Relaxed surfaces of K2SbOF5 (C2/m)

Miller indices refer to the conventional cell with roughly a = 10.2 Å, b = 5.7 Å, c = 9.2 Å, beta = 90.4°. A slab's termination, or an adsorbate's site, needn't be the most stable one. Unless it was free, the lattice is the bulk crystal's, which may come from another functional.

A (001) slab (20 F, 8 K, 4 O and 4 Sb atoms), relaxed in r2SCAN+rVV10:
36
Lattice="5.6606 0 0 -2.8303 5.1515 0 0 0 32.0811" pbc="T T F"
F 1.361 0.393 7.783
F 4.299 0.393 7.783
K 0 3.214 7.884
F 2.83 3.352 8.164
Sb 2.83 5.069 9.079
O 0 1.53 9.959
F -1.424 4.202 10.108
F 1.424 4.202 10.108
K 2.83 1.626 10.553
K 0 3.053 12.173
F 1.404 0.498 12.624
F 4.256 0.498 12.624
O 2.83 3.156 12.748
Sb 2.83 4.764 13.63
F 0 1.3 14.587
F -1.446 4.236 14.901
F 1.446 4.236 14.901
K 2.83 1.524 14.955
K 0 3.627 17.126
F 1.384 0.916 17.18
F 4.276 0.916 17.18
F 2.83 3.851 17.494
Sb 0 0.388 18.451
O 0 1.996 19.334
F -1.426 4.653 19.457
F 1.426 4.653 19.457
K 2.83 2.098 19.908
K 0 3.526 21.528
F 1.406 0.95 21.973
F 4.255 0.95 21.973
O 2.83 3.621 22.122
Sb 0 0.083 23.002
F 0 1.799 23.917
K 2.83 1.938 24.197
F -1.469 4.758 24.298
F 1.469 4.758 24.298

A (001) slab (20 F, 8 K, 4 O and 4 Sb atoms), relaxed in r2SCAN+rVV10:
36
Lattice="5.6606 0 0 -2.8303 5.1515 0 0 0 32.641" pbc="T T F"
K 0 2.977 8.003
F 1.376 0.451 8.182
F 4.285 0.451 8.182
O 2.83 3.108 8.367
Sb 2.83 4.725 9.225
F 0 1.271 10.179
K 2.83 1.478 10.531
F -1.429 4.222 10.5
F 1.429 4.222 10.5
K 0 3.636 12.743
F 1.383 0.923 12.78
F 4.278 0.923 12.78
F 2.83 3.858 13.1
Sb 0 0.396 14.052
O 0 2.003 14.937
F -1.424 4.665 15.059
F 1.424 4.665 15.059
K 2.83 2.101 15.511
K 0 3.532 17.13
F 1.406 0.968 17.582
F 4.254 0.968 17.582
O 2.83 3.63 17.704
Sb 0 0.086 18.589
F 0 1.775 19.541
K 2.83 1.997 19.898
F -1.447 4.71 19.861
F 1.447 4.71 19.861
F 1.401 1.412 22.141
F 4.26 1.412 22.141
K 0 4.155 22.11
F 2.83 4.363 22.462
Sb 0 0.908 23.416
O 0 2.526 24.274
F 1.376 0.031 24.459
F 4.285 0.031 24.459
K 2.83 2.656 24.638
